Relaxed surfaces of Er4ZnIn3 (P4/mmm)

Miller indices refer to the conventional cell with roughly a = 3.6 Å, c = 15.6 Å. A slab's termination, or an adsorbate's site, needn't be the most stable one. Unless it was free, the lattice is the bulk crystal's, which may come from another functional.

A (110) slab (12 Er, 9 In and 3 Zn atoms), relaxed in RPBE:
24
Lattice="5.1268 0 0 0 15.7674 0 0 0 20.4068" pbc="T T F"
In 0 3.813 7.529
In 0 7.884 7.543
In 0 11.954 7.529
Zn 0 0 7.707
Er 2.563 1.796 7.683
Er 2.563 5.846 7.666
Er 2.563 9.921 7.666
Er 2.563 13.971 7.683
Zn 2.563 0 10.203
Er 0 1.755 10.203
In 2.563 3.79 10.203
Er 0 5.82 10.203
In 2.563 7.884 10.203
Er 0 9.947 10.203
In 2.563 11.977 10.203
Er 0 14.013 10.203
Zn 0 0 12.7
Er 2.563 1.796 12.724
Er 2.563 5.846 12.74
Er 2.563 9.921 12.74
Er 2.563 13.971 12.724
In 0 3.813 12.878
In 0 7.884 12.864
In 0 11.954 12.878

A (110) slab with H added as an adsorbate (12 Er, 1 H, 9 In and 3 Zn atoms), relaxed in RPBE with the first 16 atoms held:
25
Lattice="5.1268 0 0 0 15.7674 0 0 0 20.4068" pbc="T T F"
In 0 3.813 6.279
In 0 7.884 6.293
In 0 11.954 6.279
Er 2.563 1.796 6.433
Er 2.563 5.846 6.416
Er 2.563 9.921 6.416
Er 2.563 13.971 6.433
Zn 0 0 6.457
Zn 2.563 0 8.953
Er 0 1.755 8.953
In 2.563 3.79 8.953
Er 0 5.82 8.953
In 2.563 7.884 8.953
Er 0 9.947 8.953
In 2.563 11.977 8.953
Er 0 14.013 8.953
Zn 0.001 -0.001 11.305
Er 2.563 1.785 11.535
Er 2.563 5.847 11.481
Er 2.564 9.919 11.482
Er 2.565 13.982 11.534
In 0 3.804 11.638
In 0 7.883 11.616
In 0 11.963 11.638
H 2.536 0 12.676

A (110) slab with OH added as an adsorbate (12 Er, 1 H, 9 In, 1 O and 3 Zn atoms), relaxed in RPBE with the first 16 atoms held:
26
Lattice="5.1268 0 0 0 15.7674 0 0 0 20.4068" pbc="T T F"
In 0 3.813 6.279
In 0 7.884 6.293
In 0 11.954 6.279
Er 2.563 1.796 6.433
Er 2.563 5.846 6.416
Er 2.563 9.921 6.416
Er 2.563 13.971 6.433
Zn 0 0 6.457
Zn 2.563 0 8.953
Er 0 1.755 8.953
In 2.563 3.79 8.953
Er 0 5.82 8.953
In 2.563 7.884 8.953
Er 0 9.947 8.953
In 2.563 11.977 8.953
Er 0 14.013 8.953
Zn 5.123 0 11.188
Er 2.568 5.837 11.478
Er 2.568 9.93 11.478
Er 2.563 1.772 11.606
In 0.006 7.884 11.605
Er 2.563 13.996 11.606
In 0.007 3.806 11.652
In 0.007 11.961 11.652
O 2.49 0 12.984
H 1.944 0 13.788

A (104) slab (12 Er, 9 In and 3 Zn atoms), relaxed in RPBE with the first 8 atoms held:
24
Lattice="3.6252 0 0 0 21.4215 0 0 0 20.9378" pbc="T T F"
In 1.813 1.538 10.344
Er 0 20.244 10.308
Er 0 4.285 10.407
In 1.813 7.03 10.469
Er 0 9.775 10.531
Zn 1.813 17.741 10.469
In 1.813 12.521 10.594
Er 0 15.237 10.629
In 1.813 3.865 7.521
Er 0 1.24 7.639
In 1.813 9.32 7.692
Er 0 6.637 7.762
In 1.813 14.861 7.766
Er 0 12.155 7.948
Zn 1.813 20.146 7.875
Er 0 17.629 8.018
Er 0 17.852 12.92
Er 0 1.904 12.99
Zn 1.813 15.335 13.062
In 1.813 4.74 13.246
Er 0 7.423 13.176
In 1.813 20.62 13.171
Er 0 12.82 13.298
In 1.813 10.195 13.416

A (104) slab with H added as an adsorbate (24 Er, 1 H, 18 In and 6 Zn atoms), relaxed in RPBE with the first 32 atoms held:
49
Lattice="7.2503 0 0 0 21.4215 0 0 0 20.9378" pbc="T T F"
In 1.813 3.865 6.271
In 5.438 3.865 6.271
Er 0 1.24 6.389
Er 3.625 1.24 6.389
In 1.813 9.32 6.442
In 5.438 9.32 6.442
Er 0 6.637 6.512
Er 3.625 6.637 6.512
In 1.813 14.861 6.516
In 5.438 14.861 6.516
Zn 1.813 20.146 6.625
Zn 5.438 20.146 6.625
Er 0 12.155 6.698
Er 3.625 12.155 6.698
Er 0 17.629 6.768
Er 3.625 17.629 6.768
In 1.813 1.538 9.094
In 5.438 1.538 9.094
Er 0 20.244 9.058
Er 3.625 20.244 9.058
Er 0 4.285 9.157
Er 3.625 4.285 9.157
In 1.813 7.03 9.219
In 5.438 7.03 9.219
Zn 1.813 17.741 9.219
Zn 5.438 17.741 9.219
Er 0 9.775 9.281
Er 3.625 9.775 9.281
In 1.813 12.521 9.344
In 5.438 12.521 9.344
Er 0 15.237 9.379
Er 3.625 15.237 9.379
Er -0.001 1.889 11.747
Er 3.626 1.889 11.747
Er 0.009 17.843 11.657
Er 3.616 17.843 11.657
Zn 5.438 15.308 11.8
Er 3.635 7.413 11.936
Er 7.241 7.413 11.936
Zn 1.813 15.356 11.881
In 1.813 20.609 11.922
In 5.438 20.602 11.932
In 1.813 4.73 12.005
In 5.438 4.723 12.006
In 1.813 10.146 12.112
Er 0.042 12.824 12.088
Er 3.583 12.824 12.088
In 5.438 10.201 12.163
H 1.813 13.686 12.997

A (104) slab with OH added as an adsorbate (24 Er, 1 H, 18 In, 1 O and 6 Zn atoms), relaxed in RPBE with the first 32 atoms held:
50
Lattice="7.2503 0 0 0 21.4215 0 0 0 20.9378" pbc="T T F"
In 1.813 3.865 6.271
In 5.438 3.865 6.271
Er 0 1.24 6.389
Er 3.625 1.24 6.389
In 1.813 9.32 6.442
In 5.438 9.32 6.442
Er 0 6.637 6.512
Er 3.625 6.637 6.512
In 1.813 14.861 6.516
In 5.438 14.861 6.516
Zn 1.813 20.146 6.625
Zn 5.438 20.146 6.625
Er 0 12.155 6.698
Er 3.625 12.155 6.698
Er 0 17.629 6.768
Er 3.625 17.629 6.768
In 1.813 1.538 9.094
In 5.438 1.538 9.094
Er 0 20.244 9.058
Er 3.625 20.244 9.058
Er 0 4.285 9.157
Er 3.625 4.285 9.157
In 1.813 7.03 9.219
In 5.438 7.03 9.219
Zn 1.813 17.741 9.219
Zn 5.438 17.741 9.219
Er 0 9.775 9.281
Er 3.625 9.775 9.281
In 1.813 12.521 9.344
In 5.438 12.521 9.344
Er 0 15.237 9.379
Er 3.625 15.237 9.379
Er 3.626 1.889 11.749
Er 7.249 1.889 11.749
Zn 1.813 15.514 11.703
Er 3.639 17.883 11.667
Er 7.237 17.883 11.667
Zn 5.438 15.302 11.812
Er 3.67 7.35 11.949
Er 7.205 7.35 11.949
In 1.813 9.979 11.947
In 1.813 20.623 11.914
In 5.438 20.626 11.932
In 1.813 4.705 12.003
In 5.438 4.682 12.043
In 5.438 10.179 12.208
Er 0.054 12.834 12.169
Er 3.571 12.834 12.169
O 1.813 13.083 13.536
H 1.813 13.812 14.182

A (104) slab (24 Er, 18 In and 6 Zn atoms), relaxed in RPBE with the first 32 atoms held:
48
Lattice="7.2503 0 0 0 21.4215 0 0 0 20.9378" pbc="T T F"
In 1.813 3.865 6.271
In 5.438 3.865 6.271
Er 0 1.24 6.389
Er 3.625 1.24 6.389
In 1.813 9.32 6.442
In 5.438 9.32 6.442
Er 0 6.637 6.512
Er 3.625 6.637 6.512
In 1.813 14.861 6.516
In 5.438 14.861 6.516
Zn 1.813 20.146 6.625
Zn 5.438 20.146 6.625
Er 0 12.155 6.698
Er 3.625 12.155 6.698
Er 0 17.629 6.768
Er 3.625 17.629 6.768
In 1.813 1.538 9.094
In 5.438 1.538 9.094
Er 0 20.244 9.058
Er 3.625 20.244 9.058
Er 0 4.285 9.157
Er 3.625 4.285 9.157
In 1.813 7.03 9.219
In 5.438 7.03 9.219
Zn 1.813 17.741 9.219
Zn 5.438 17.741 9.219
Er 0 9.775 9.281
Er 3.625 9.775 9.281
In 1.813 12.521 9.344
In 5.438 12.521 9.344
Er 0 15.237 9.379
Er 3.625 15.237 9.379
Er -0.001 1.906 11.746
Er 3.626 1.906 11.746
Er 0 17.862 11.678
Er 3.625 17.862 11.678
Zn 1.813 15.352 11.814
Zn 5.438 15.353 11.816
Er 3.627 7.439 11.931
Er 7.248 7.439 11.931
In 1.813 20.627 11.913
In 5.438 20.628 11.909
In 1.813 4.752 12.001
In 5.438 4.752 12.003
Er 3.627 12.842 12.067
Er 7.249 12.842 12.067
In 1.813 10.219 12.155
In 5.438 10.221 12.156

A (104) slab (16 Er, 12 In and 4 Zn atoms), relaxed in r2SCAN+rVV10:
32
Lattice="3.5392 0 0 0 20.8807 0 0 0 23.4067" pbc="T T F"
Er 0 1.059 7.4
In 1.77 3.689 7.55
Er 0 6.437 7.725
Er 0 11.802 7.806
In 1.77 14.457 7.829
In 1.77 9.084 7.897
Er 0 17.214 7.947
Zn 1.77 19.623 7.996
In 1.77 1.544 10.016
Er 0 4.205 10.35
In 1.77 6.893 10.358
In 1.77 12.259 10.415
Zn 1.77 17.337 10.363
Er 0 19.756 10.356
Er 0 14.904 10.573
Er 0 9.583 10.68
Er 0 1.7 12.727
Er 0 17.259 12.833
In 1.77 4.39 13.049
Zn 1.77 14.826 13.044
In 1.77 19.905 12.992
Er 0 7.077 13.056
Er 0 12.407 13.051
In 1.77 9.739 13.391
Zn 1.77 12.54 15.411
In 1.77 2.199 15.509
Er 0 14.95 15.46
In 1.77 17.706 15.577
Er 0 20.361 15.601
Er 0 4.846 15.682
In 1.77 7.593 15.856
Er 0 10.224 16.007

A (110) slab (20 Er, 15 In and 5 Zn atoms), relaxed in r2SCAN+rVV10:
40
Lattice="5.0052 0 0 0 15.3489 0 0 0 25.2904" pbc="T T F"
Er 0 1.754 7.602
In 2.503 3.725 7.591
Er 0 5.701 7.575
In 2.503 7.674 7.636
Er 0 9.648 7.575
In 2.503 11.624 7.591
Er 0 13.594 7.602
Zn 2.503 0 7.728
Zn 0 0 10.097
Er 2.503 1.683 10.145
In 0 3.661 10.121
In 0 7.674 10.131
In 0 11.688 10.121
Er 2.503 13.665 10.145
Er 2.503 5.658 10.183
Er 2.503 9.691 10.183
Zn 2.503 0 12.645
Er 0 1.678 12.645
In 2.503 3.628 12.645
Er 0 5.661 12.645
In 2.503 7.674 12.645
Er 0 9.688 12.645
In 2.503 11.72 12.645
Er 0 13.671 12.645
Er 2.503 1.683 15.145
Er 2.503 5.658 15.108
Er 2.503 9.691 15.108
Er 2.503 13.665 15.145
Zn 0 0 15.193
In 0 3.661 15.169
In 0 7.674 15.16
In 0 11.688 15.169
Zn 2.503 0 17.562
Er 0 1.754 17.689
In 2.503 3.725 17.7
Er 0 5.701 17.716
In 2.503 7.674 17.654
Er 0 9.648 17.716
In 2.503 11.624 17.7
Er 0 13.594 17.689

A (213) slab (56 Er, 42 In and 14 Zn atoms), relaxed in r2SCAN+rVV10:
112
Lattice="15.8278 0 0 -1.5828 16.0666 0 0 0 25.8646" pbc="T T F"
Zn 14.992 0.485 7.988
Er 1.61 2.508 8.019
Er 9.815 2.573 8.052
In 3.94 4.753 8.161
In 11.901 4.821 8.29
Er 6.477 6.75 8.304
Er 14.328 6.81 8.39
In 8.693 9.092 8.539
In 0.696 9.064 8.598
Er 11.23 11.096 8.636
Er 3.171 11.011 8.657
In 13.348 13.545 8.745
In 5.473 13.206 8.846
Er 0.073 15.328 8.844
Er 7.909 15.325 8.937
Zn 12.02 0.876 9.051
Zn 3.952 1.194 9.17
Er 14.228 2.994 9.293
Er 6.356 3.094 9.277
In 0.907 5.133 9.395
In 8.842 5.089 9.453
Er 3.178 7.418 9.572
Er 11.056 7.411 9.702
In 5.681 9.445 9.668
In 13.554 9.443 9.859
Er -0.087 11.756 9.938
In 10.405 13.823 9.888
Er 7.974 11.723 10.006
In 2.476 13.724 9.951
Er 4.721 15.881 10.334
Zn 8.622 1.656 10.576
Er 12.618 15.94 10.65
Zn 0.793 1.571 10.708
Er 3.181 3.433 10.982
Er 11.083 3.381 11.046
In 5.456 5.606 11.033
In 13.334 5.559 11.099
Er 7.902 7.703 11.282
Er -0.025 7.631 11.356
In 2.223 9.886 11.397
In 10.249 9.947 11.4
Er 4.697 11.932 11.624
Er 12.64 12.061 11.572
In 7.026 14.183 11.722
In -0.813 14.252 11.684
Er 3.199 0.154 11.847
Er 11.036 0.166 11.901
Zn 5.603 2.123 12.098
Zn 13.483 2.198 12.254
Er -0.018 3.95 12.31
Er 7.891 3.971 12.416
In 2.451 6.081 12.49
In 10.272 6.075 12.605
Er 4.747 8.213 12.749
Er 12.66 8.199 12.828
In -0.791 10.372 12.932
In 7.123 10.372 12.932
Er 1.585 12.546 13.037
Er 9.498 12.532 13.116
In 3.973 14.67 13.26
Er 7.937 0.706 13.449
In 11.794 14.664 13.375
Er 0.018 0.728 13.555
Zn 2.345 2.48 13.611
Zn 10.225 2.555 13.766
Er 4.792 4.511 13.964
Er 12.628 4.524 14.018
In 7.219 6.562 14.143
In 15.058 6.492 14.18
Er 9.548 8.812 14.241
Er 1.605 8.683 14.293
In 3.996 10.797 14.465
In 12.022 10.858 14.468
Er 14.27 13.114 14.508
Er 6.343 13.042 14.583
Er 4.745 1.297 14.819
In 8.789 15.138 14.831
In 0.911 15.185 14.766
Er 12.647 1.245 14.882
Zn 15.034 3.106 15.157
Er 1.627 4.805 15.215
Zn 7.205 3.022 15.288
Er 9.524 4.864 15.53
In 11.769 7.021 15.914
Er 6.271 9.021 15.858
Er 14.332 8.989 15.927
In 3.84 6.921 15.977
In 0.691 11.301 16.005
In 8.564 11.299 16.196
Er 3.189 13.334 16.163
Er 11.067 13.326 16.293
In 5.403 15.655 16.412
In 13.338 15.611 16.47
Er 9.472 1.584 16.588
Er 1.6 1.684 16.571
Zn 11.875 3.484 16.695
Zn 3.807 3.802 16.813
Er 6.336 5.419 16.927
Er 14.172 5.417 17.02
In 8.772 7.539 17.019
In 0.897 7.2 17.119
Er 3.015 9.648 17.229
Er 11.074 9.733 17.208
In 5.552 11.652 17.326
In 13.549 11.681 17.266
Er -0.083 13.935 17.475
Er 7.768 13.994 17.561
In 2.344 15.923 17.575
In 10.305 15.992 17.703
Er 6.012 2.104 17.813
Er 14.218 2.17 17.846
Zn 0.836 4.193 17.876

A (213) slab (28 Er, 21 In and 7 Zn atoms), relaxed in r2SCAN+rVV10 with the first 22 atoms held:
56
Lattice="7.9139 0 0 -1.5828 16.0666 0 0 0 25.6054" pbc="T T F"
Er 3.166 3.477 10.923
In 5.54 5.591 11.098
Er 0 7.751 11.258
In 2.374 9.904 11.42
Er 4.748 12.058 11.582
In -0.791 14.218 11.742
Er 3.166 0.265 11.917
Zn 5.54 2.105 12.176
Er 0 3.945 12.435
In 2.374 6.058 12.61
Er 4.748 8.219 12.77
In -0.791 10.372 12.932
Er 1.583 12.526 13.094
In 3.957 14.686 13.255
Er 0 0.733 13.429
Zn 2.374 2.573 13.688
Er 4.748 4.413 13.947
In 7.123 6.526 14.122
Er 1.583 8.686 14.282
In 3.957 10.84 14.444
Er 6.331 12.993 14.607
In 0.791 15.154 14.767
Zn 7.168 0.59 7.858
Er 1.68 2.549 7.997
In 3.983 4.797 8.176
Er 6.441 6.836 8.342
In 0.81 9.104 8.541
Er 3.273 11.131 8.66
In 5.484 13.474 8.715
Er 0.053 15.384 8.915
Zn 4.082 1.126 9.122
Er 6.366 3.053 9.291
In 0.891 5.149 9.45
Er 3.196 7.377 9.675
In 5.642 9.485 9.783
Er -0.005 11.731 9.975
In 2.459 13.8 10.033
Er 4.727 15.926 10.465
Zn 0.754 1.667 10.676
Er 4.734 1.189 14.865
Zn 7.124 3.009 15.303
Er 1.566 4.84 15.501
Er 6.296 9.049 15.84
In 3.867 6.938 15.851
In 0.694 11.29 16.132
Er 3.146 13.361 16.204
In 5.453 15.612 16.391
Er 1.558 1.612 16.513
Zn 3.979 3.558 16.657
Er 6.283 5.383 16.945
In 0.816 7.457 17.049
Er 3.113 9.638 17.208
In 5.554 11.65 17.349
Er -0.14 13.936 17.547
In 2.288 15.93 17.662
Er 6.083 2.009 17.866

A (323) slab (44 Er, 33 In and 11 Zn atoms), relaxed in r2SCAN+rVV10 with the first 33 atoms held:
88
Lattice="12.7608 0 0 1.9632 15.6288 0 0 0 25.719" pbc="T T F"
Er 8.834 6.858 10.911
In 11.288 8.924 11.014
Er 13.742 10.99 11.117
In 3.436 13.063 11.22
Er 5.89 15.087 11.331
Zn 6.38 1.202 11.496
Er 8.834 2.946 11.661
In 11.288 4.97 11.773
Er 0.982 7.043 11.875
In 3.436 9.109 11.978
Er 5.89 11.175 12.081
In 8.344 13.248 12.184
Er 10.798 15.272 12.295
Zn 11.288 1.387 12.46
Er 0.982 3.131 12.625
In 3.436 5.155 12.737
Er 5.89 7.228 12.839
In 8.344 9.294 12.942
Er 10.798 11.36 13.046
In 13.252 13.433 13.148
Er 2.945 15.457 13.259
Zn 3.436 1.572 13.424
Er 5.89 3.316 13.589
In 8.344 5.34 13.701
Er 10.798 7.413 13.803
In 13.252 9.479 13.906
Er 2.945 11.545 14.01
In 5.399 13.618 14.112
Er 5.89 0.013 14.223
Zn 8.344 1.757 14.388
Er 10.798 3.501 14.553
In 13.252 5.525 14.665
Er 2.945 7.598 14.767
Zn 12.415 0.344 7.798
Er 2.098 2.223 7.913
In 4.516 4.351 8.034
Er 7.011 6.342 8.082
In 9.442 8.445 8.275
Er 11.892 10.432 8.306
In 14.259 12.636 8.381
Er 4.01 14.493 8.452
Zn 4.482 0.645 8.69
Er 6.902 2.423 8.726
In 9.337 4.388 8.834
Er 11.792 6.425 8.912
In 1.439 8.52 9.092
Er 3.882 10.597 9.105
In 6.35 12.629 9.233
Er 8.823 14.647 9.362
Zn 9.365 0.852 9.568
Er 11.786 2.634 9.599
In 1.515 4.676 9.719
Er 3.946 6.79 9.859
In 6.412 8.844 9.883
In 11.341 12.956 10.039
Er 8.872 10.912 10.075
Er 13.727 14.958 10.395
Zn 1.451 1.045 10.533
Er 3.929 2.786 10.745
In 6.354 4.809 10.783
In 5.438 9.66 14.908
Er 7.845 11.742 14.898
Er 10.799 0.17 15.115
In 10.342 13.773 15.109
Zn 0.527 1.89 15.457
Er 2.961 3.64 15.573
Er 7.846 7.655 15.82
In 5.352 5.647 15.851
In 10.238 9.76 15.958
Er 12.748 11.765 16.026
Er 2.943 0.274 16.22
In 2.421 13.874 16.177
Zn 5.485 2.08 16.25
Er 7.865 3.949 16.517
In 10.364 5.923 16.667
Er 12.742 8.051 16.767
In 2.487 10.104 16.875
Er 4.924 12.167 16.984
In 7.377 14.215 17.069
Er 7.866 0.548 17.164
Zn 10.307 2.38 17.202
Er 12.712 4.098 17.418
In 2.398 6.121 17.436
Er 4.831 8.174 17.597
In 7.275 10.152 17.577
Er 9.662 12.228 17.78
In 12.14 14.184 17.833
Er 12.484 0.607 17.97

A (103) slab (16 Er, 12 In and 4 Zn atoms), relaxed in r2SCAN+rVV10 with the first 13 atoms held:
32
Lattice="3.5392 0 0 0 18.6634 0 0 0 26.4238" pbc="T T F"
Er 0 13.254 11.05
In 1.77 10.629 11.386
Er 0 7.964 11.694
In 1.77 5.305 12.006
Er 0 2.646 12.318
In 1.77 18.644 12.626
Er 0 16.019 12.962
Zn 1.77 13.63 13.461
Er 0 11.24 13.96
In 1.77 8.616 14.296
Er 0 5.951 14.604
In 1.77 3.291 14.917
Er 0 0.632 15.229
Zn 1.77 17.746 7.808
Er 0 15.257 8.22
In 1.77 12.567 8.362
Er 0 9.958 8.785
In 1.77 7.263 8.991
In 1.77 1.989 9.419
Er 0 4.66 9.396
Er 0 18.129 10.039
Zn 1.77 15.72 10.575
In 1.77 16.654 15.565
Er 0 13.993 15.828
Zn 1.77 11.547 16.428
Er 0 9.166 16.95
In 1.77 6.622 17.323
Er 0 3.98 17.534
In 1.77 1.413 17.918
Er 0 17.403 18.146
In 1.77 14.829 18.49
Er 0 12.27 18.699

A (118) slab (28 Er, 21 In and 7 Zn atoms), relaxed in r2SCAN+rVV10:
56
Lattice="5.0052 0 0 0 25.2274 0 0 0 24.7926" pbc="T T F"
Er 0 1.059 7.717
In 0 4.247 7.777
Er 0 7.475 7.818
In 0 10.623 7.852
Er 0 13.898 7.94
In 0 17.036 7.989
Er 0 20.292 8.059
Zn 0 23.268 8.092
In 2.503 2.316 8.974
In 2.503 8.742 9.063
Er 2.503 24.275 9.103
In 2.503 15.174 9.195
Zn 2.503 21.316 9.195
Er 2.503 5.505 9.296
Er 2.503 11.908 9.41
Er 2.503 18.318 9.535
In 0 0.152 10.728
Er 0 3.353 10.82
Er 0 22.194 10.768
In 0 6.594 10.893
Er 0 9.755 10.936
Zn 0 19.196 10.863
In 0 13.007 10.969
Er 0 16.181 11.063
Er 2.503 1.47 12.33
Er 2.503 20.309 12.287
In 2.503 23.53 12.272
In 2.503 4.669 12.396
Zn 2.503 17.283 12.396
Er 2.503 7.868 12.463
In 2.503 11.036 12.521
Er 2.503 14.257 12.506
Er 0 18.385 13.729
In 0 21.559 13.823
In 0 2.744 13.899
Zn 0 15.37 13.93
Er 0 24.811 13.857
Er 0 5.986 13.972
Er 0 12.372 14.024
In 0 9.187 14.065
Er 2.503 16.248 15.257
Er 2.503 22.658 15.383
Er 2.503 3.834 15.496
Zn 2.503 13.25 15.598
In 2.503 19.392 15.598
In 2.503 0.597 15.729
Er 2.503 10.291 15.689
In 2.503 7.022 15.819
Zn 0 11.298 16.701
Er 0 14.274 16.734
In 0 17.53 16.804
Er 0 20.668 16.852
In 0 23.943 16.94
Er 0 1.864 16.974
In 0 5.092 17.016
Er 0 8.28 17.076

A (323) slab (44 Er, 33 In and 11 Zn atoms), relaxed in r2SCAN+rVV10 with the first 33 atoms held:
88
Lattice="12.7608 0 0 1.9632 15.6288 0 0 0 25.7729" pbc="T T F"
In 13.252 13.433 10.943
Er 2.945 15.457 11.054
Zn 3.436 1.572 11.22
Er 5.89 3.316 11.385
In 8.344 5.34 11.496
Er 10.798 7.413 11.598
In 13.252 9.479 11.702
Er 2.945 11.545 11.805
In 5.399 13.618 11.907
Er 5.89 0.013 12.018
Zn 8.344 1.757 12.184
Er 10.798 3.501 12.349
In 13.252 5.525 12.46
Er 2.945 7.598 12.562
In 5.399 9.664 12.666
Er 7.853 11.73 12.769
In 10.307 13.803 12.871
Er 10.798 0.198 12.982
Zn 0.491 1.942 13.148
Er 2.945 3.686 13.313
In 5.399 5.71 13.424
Er 7.853 7.783 13.526
In 10.307 9.849 13.63
Er 12.761 11.915 13.733
In 2.454 13.988 13.835
Er 2.945 0.383 13.946
Zn 5.399 2.127 14.112
Er 7.853 3.871 14.277
In 10.307 5.895 14.388
Er 12.761 7.968 14.49
In 2.454 10.034 14.594
Er 4.908 12.1 14.697
In 7.362 14.173 14.799
In 1.543 4.684 7.774
Er 4.078 6.647 7.857
In 6.483 8.774 8.041
Er 8.94 10.767 8.042
In 11.358 12.849 8.222
Er 13.757 14.96 8.259
Zn 1.549 1.065 8.49
Er 3.962 2.858 8.485
In 6.474 4.741 8.506
Er 8.874 6.794 8.655
In 11.289 8.865 8.771
Er 13.752 10.899 8.871
In 3.35 13.032 8.919
Er 5.887 15.032 9.116
Zn 6.34 1.269 9.375
Er 8.914 3.036 9.363
In 11.399 5.011 9.395
Er 1.006 7.16 9.563
In 3.509 9.179 9.636
In 8.398 13.31 9.738
Er 5.888 11.316 9.768
Er 10.791 15.314 10.08
Zn 11.259 1.445 10.178
Er 0.924 3.125 10.411
In 3.345 5.173 10.543
Er 5.888 7.2 10.705
In 8.275 9.295 10.719
Er 10.783 11.348 10.921
Er 7.841 0.548 14.864
Zn 10.326 2.295 15.137
Er 12.76 4.02 15.15
In 2.471 6.063 15.444
Er 4.924 8.082 15.546
In 7.358 10.131 15.71
Er 9.819 12.178 15.741
In 12.24 14.3 15.882
Er 12.776 0.709 16.003
Zn 2.518 2.417 16.075
Er 4.951 4.299 16.234
In 7.4 6.322 16.368
Er 9.857 8.348 16.505
In 12.328 10.393 16.526
Er 1.949 12.535 16.693
In 4.422 14.602 16.781
Er 4.885 0.95 16.926
Zn 7.359 2.706 16.918
Er 9.726 4.493 17.193
In 4.294 10.52 17.336
In 12.248 6.406 17.354
Er 1.878 8.494 17.357
Er 6.737 12.624 17.499
In 9.213 14.602 17.563
Er 9.655 1.083 17.737
Zn 12.052 2.942 17.736
Er 1.774 4.441 17.959

A (221) slab (36 Er, 27 In and 9 Zn atoms), relaxed in r2SCAN+rVV10 with the first 26 atoms held:
72
Lattice="5.0052 0 0 2.5026 30.7996 0 0 0 26.3412" pbc="T T F"
Er 5.005 20.538 11.218
In 2.503 22.541 11.381
Er 5.005 24.543 11.545
In 2.503 26.553 11.709
Er 5.005 28.514 11.868
Zn 2.503 30.19 12.005
Er 2.503 1.066 12.142
In 5.005 3.027 12.302
Er 2.503 5.036 12.465
In 5.005 7.039 12.629
Er 2.503 9.042 12.792
In 5.005 11.052 12.956
Er 2.503 13.012 13.116
Zn 5.005 14.688 13.252
Er 2.503 16.364 13.389
In 5.005 18.325 13.549
Er 2.503 20.334 13.713
In 5.005 22.337 13.876
Er 2.503 24.34 14.039
In 5.005 26.35 14.203
Er 2.503 28.311 14.363
Zn 5.005 29.986 14.499
Er 5.005 0.862 14.636
In 2.503 2.823 14.796
Er 5.005 4.833 14.96
In 2.503 6.836 15.123
In 5.005 7.597 7.766
Er 2.503 9.49 7.837
In 5.005 11.396 7.908
Er 2.503 13.339 8.101
Zn 5.005 15.085 8.359
Er 2.503 16.851 8.375
In 5.005 18.828 8.518
Er 2.503 20.829 8.672
In 5.005 22.776 8.823
Er 2.503 24.727 8.956
In 5.005 26.669 9.117
Er 2.503 28.611 9.319
Er 5.005 1.305 9.619
Zn 5.005 30.372 9.597
In 2.503 3.222 9.719
Er 5.005 5.166 9.831
In 2.503 7.151 9.997
Er 5.005 9.208 10.383
In 2.503 11.236 10.483
Er 5.005 13.204 10.629
Zn 2.503 14.899 10.716
Er 5.005 16.577 10.895
In 2.503 18.554 11.027
Er 5.005 8.828 15.249
In 2.503 10.829 15.491
Er 5.005 12.821 15.604
Zn 2.503 14.498 15.784
Er 5.005 16.19 15.874
In 2.503 18.179 15.997
Er 5.005 20.269 16.202
In 2.503 22.27 16.527
Er 5.005 24.154 16.626
In 2.503 26.097 16.811
Er 5.005 28.042 16.886
Zn 2.503 29.793 16.905
Er 2.503 0.753 17.18
In 5.005 2.701 17.391
Er 2.503 4.645 17.541
In 5.005 6.594 17.67
Er 2.503 8.543 17.812
In 5.005 10.565 17.937
Er 2.503 12.548 18.137
Zn 5.005 14.267 18.187
Er 2.503 16.034 18.396
In 5.005 18.063 18.526
Er 2.503 19.911 18.553

A (221) slab (36 Er, 27 In and 9 Zn atoms), relaxed in r2SCAN+rVV10 with the first 26 atoms held:
72
Lattice="5.0052 0 0 2.5026 30.7996 0 0 0 26.3406" pbc="T T F"
Er 5.005 24.543 11.218
In 2.503 26.553 11.381
Er 5.005 28.514 11.541
Zn 2.503 30.19 11.678
Er 2.503 1.066 11.815
In 5.005 3.027 11.974
Er 2.503 5.036 12.138
In 5.005 7.039 12.302
Er 2.503 9.042 12.465
In 5.005 11.052 12.629
Er 2.503 13.012 12.789
Zn 5.005 14.688 12.925
Er 2.503 16.364 13.062
In 5.005 18.325 13.222
Er 2.503 20.334 13.385
In 5.005 22.337 13.549
Er 2.503 24.34 13.712
In 5.005 26.35 13.876
Er 2.503 28.311 14.036
Zn 5.005 29.986 14.172
Er 5.005 0.862 14.309
In 2.503 2.823 14.469
Er 5.005 4.833 14.633
In 2.503 6.836 14.796
Er 5.005 8.838 14.959
In 2.503 10.848 15.123
In 5.005 11.493 7.703
Er 2.503 13.406 7.855
Zn 5.005 15.066 8.057
Er 2.503 16.873 8.058
In 5.005 18.844 8.194
Er 2.503 20.81 8.341
In 5.005 22.769 8.537
Er 2.503 24.761 8.649
In 5.005 26.704 8.795
Er 2.503 28.645 8.998
Er 5.005 1.346 9.29
Zn 5.005 30.384 9.263
In 2.503 3.295 9.41
Er 5.005 5.246 9.563
In 2.503 7.186 9.76
Er 5.005 9.144 9.826
In 2.503 11.13 9.998
Er 5.005 13.151 10.335
Zn 2.503 14.883 10.431
Er 5.005 16.56 10.567
In 2.503 18.55 10.715
Er 5.005 20.538 10.918
In 2.503 22.553 11.026
Er 5.005 12.802 15.281
Zn 2.503 14.471 15.471
Er 5.005 16.164 15.53
In 2.503 18.143 15.744
Er 5.005 20.155 15.854
In 2.503 22.174 15.986
Er 5.005 24.269 16.204
In 2.503 26.264 16.578
Er 5.005 28.097 16.571
Zn 2.503 29.792 16.607
Er 2.503 0.782 16.865
In 5.005 2.733 17.054
Er 2.503 4.675 17.223
In 5.005 6.624 17.353
Er 2.503 8.579 17.511
In 5.005 10.549 17.666
Er 2.503 12.505 17.806
Zn 5.005 14.302 17.831
Er 2.503 15.998 18.082
In 5.005 17.946 18.233
Er 2.503 19.971 18.41
In 5.005 22.024 18.497
Er 2.503 23.857 18.55
